Relaxed surfaces of C21Ti28Si2Au12 (P-1)

Miller indices refer to the conventional cell with roughly a = 8.2 Å, b = 8.2 Å, c = 13.8 Å, alpha = 90.0°, beta = 90.0°, gamma = 120.0°. A slab's termination, or an adsorbate's site, needn't be the most stable one. Unless it was free, the lattice is the bulk crystal's, which may come from another functional.

A (001) slab with Cl added as an adsorbate (Au12C21ClSi2Ti28), relaxed in r2SCAN with the first 42 atoms held:
64
Lattice="4.0846 7.0961 0 -8.1883 0 0 0 0 26.2707" pbc="T T F"
Si -3.997 0.073 6.12
Au -1.538 0.361 6.128
Au -4.369 2.522 6.121
Au -6.927 1.057 6.162
Au -1.207 3.341 6.222
Au 1.596 4.506 6.204
Au -3.569 5.298 6.189
Ti -5.229 0.993 8.326
Ti -2.365 2.006 8.286
Ti 0.583 3.032 8.281
Ti -4.703 4.057 8.326
Ti -1.756 5.073 8.272
Ti 1.137 6.115 8.325
Ti -4.098 7.085 8.33
C -0.597 1.69 9.325
C -5.861 2.705 9.338
C -2.92 3.72 9.317
C -0.012 4.721 9.32
C 2.914 5.746 9.342
C -2.339 6.749 9.336
C -3.506 0.684 9.4
Ti -1.76 0.343 10.701
Ti -7.016 1.351 10.694
Ti -4.094 2.366 10.701
Ti -1.176 3.379 10.684
Ti 1.743 4.393 10.696
Ti -3.513 5.403 10.701
Ti -0.593 6.418 10.7
C 0 0 11.885
C -5.267 1.017 11.885
C -2.341 2.034 11.89
C 0.579 3.038 11.88
C -4.683 4.058 11.89
C -1.763 5.062 11.881
C 1.164 6.079 11.885
Ti -3.511 0.678 13.071
Ti -0.59 1.693 13.07
Ti -5.847 2.703 13.074
Ti -2.928 3.717 13.086
Ti -0.009 4.73 13.069
Ti 2.913 5.745 13.077
Ti -2.344 6.753 13.07
C -1.756 0.35 14.424
C -7.019 1.35 14.424
C -1.184 3.376 14.445
C 1.756 4.386 14.423
C -3.509 5.41 14.439
C -0.601 6.412 14.39
C -4.091 2.373 14.45
Ti 0.6 3.037 15.444
Ti 1.162 6.101 15.441
Ti -0.004 0.012 15.45
Ti -5.253 0.97 15.476
Ti -2.361 2.037 15.513
Ti -4.688 4.065 15.473
Ti -1.75 5.08 15.478
Si -3.97 0.012 17.65
Au -0.531 1.786 17.576
Au -5.742 2.676 17.553
Au -2.947 3.735 17.551
Au 0.101 4.592 17.624
Au 2.724 6.076 17.618
Au -2.387 6.797 17.652
Cl -3.693 5.55 19.602

A (001) slab with H added as an adsorbate (Au12C21HSi2Ti28), relaxed in HSE06+D4 with the first 42 atoms held:
64
Lattice="4.0846 7.0961 0 -8.1883 0 0 0 0 26.2707" pbc="T T F"
Si -3.997 0.073 6.12
Au -1.538 0.361 6.128
Au -4.369 2.522 6.121
Au -6.927 1.057 6.162
Au -1.207 3.341 6.222
Au 1.596 4.506 6.204
Au -3.569 5.298 6.189
Ti -5.229 0.993 8.326
Ti -2.365 2.006 8.286
Ti 0.583 3.032 8.281
Ti -4.703 4.057 8.326
Ti -1.756 5.073 8.272
Ti 1.137 6.115 8.325
Ti -4.098 7.085 8.33
C -0.597 1.69 9.325
C -5.861 2.705 9.338
C -2.92 3.72 9.317
C -0.012 4.721 9.32
C 2.914 5.746 9.342
C -2.339 6.749 9.336
C -3.506 0.684 9.4
Ti -1.76 0.343 10.701
Ti -7.016 1.351 10.694
Ti -4.094 2.366 10.701
Ti -1.176 3.379 10.684
Ti 1.743 4.393 10.696
Ti -3.513 5.403 10.701
Ti -0.593 6.418 10.7
C 0 0 11.885
C -5.267 1.017 11.885
C -2.341 2.034 11.89
C 0.579 3.038 11.88
C -4.683 4.058 11.89
C -1.763 5.062 11.881
C 1.164 6.079 11.885
Ti -3.511 0.678 13.071
Ti -0.59 1.693 13.07
Ti -5.847 2.703 13.074
Ti -2.928 3.717 13.086
Ti -0.009 4.73 13.069
Ti 2.913 5.745 13.077
Ti -2.344 6.753 13.07
C -1.763 0.345 14.404
C -7.025 1.356 14.403
C -4.09 2.371 14.417
C -1.185 3.378 14.424
C 1.758 4.381 14.404
C -3.509 5.412 14.416
C -0.594 6.415 14.392
Ti -0.017 0.02 15.395
Ti -5.25 1.006 15.413
Ti 0.587 3.029 15.395
Ti -4.683 4.065 15.432
Ti -1.756 5.073 15.441
Ti 1.153 6.083 15.405
Ti -2.358 2.014 15.464
Si -3.958 0.122 17.489
Au -0.542 1.794 17.521
Au -5.784 2.694 17.506
Au -2.928 3.772 17.496
Au 2.941 5.944 17.519
Au 0.136 4.636 17.564
Au -2.439 6.801 17.559
H -3.713 0.45 18.927

A (001) slab with Cl added as an adsorbate (Au12C21ClSi2Ti28), relaxed in HSE06+D4 with the first 42 atoms held:
64
Lattice="4.0846 7.0961 0 -8.1883 0 0 0 0 26.2707" pbc="T T F"
Si -3.997 0.073 6.12
Au -1.538 0.361 6.128
Au -4.369 2.522 6.121
Au -6.927 1.057 6.162
Au -1.207 3.341 6.222
Au 1.596 4.506 6.204
Au -3.569 5.298 6.189
Ti -5.229 0.993 8.326
Ti -2.365 2.006 8.286
Ti 0.583 3.032 8.281
Ti -4.703 4.057 8.326
Ti -1.756 5.073 8.272
Ti 1.137 6.115 8.325
Ti -4.098 7.085 8.33
C -0.597 1.69 9.325
C -5.861 2.705 9.338
C -2.92 3.72 9.317
C -0.012 4.721 9.32
C 2.914 5.746 9.342
C -2.339 6.749 9.336
C -3.506 0.684 9.4
Ti -1.76 0.343 10.701
Ti -7.016 1.351 10.694
Ti -4.094 2.366 10.701
Ti -1.176 3.379 10.684
Ti 1.743 4.393 10.696
Ti -3.513 5.403 10.701
Ti -0.593 6.418 10.7
C 0 0 11.885
C -5.267 1.017 11.885
C -2.341 2.034 11.89
C 0.579 3.038 11.88
C -4.683 4.058 11.89
C -1.763 5.062 11.881
C 1.164 6.079 11.885
Ti -3.511 0.678 13.071
Ti -0.59 1.693 13.07
Ti -5.847 2.703 13.074
Ti -2.928 3.717 13.086
Ti -0.009 4.73 13.069
Ti 2.913 5.745 13.077
Ti -2.344 6.753 13.07
C -1.763 0.346 14.403
C -7.026 1.355 14.4
C -4.091 2.371 14.414
C -1.187 3.376 14.423
C 1.758 4.38 14.406
C -3.509 5.41 14.42
C -0.594 6.413 14.397
Ti -0.018 0.023 15.395
Ti -5.254 1.008 15.402
Ti 0.586 3.029 15.395
Ti -4.68 4.063 15.438
Ti -1.756 5.067 15.446
Ti 1.157 6.083 15.405
Ti -2.361 2.012 15.463
Si -4.048 0.084 17.463
Au -0.538 1.803 17.519
Au -5.787 2.678 17.506
Au -2.911 3.768 17.499
Au 2.988 5.907 17.519
Au 0.223 4.636 17.569
Au -2.474 6.779 17.572
Cl -3.602 0.556 19.467
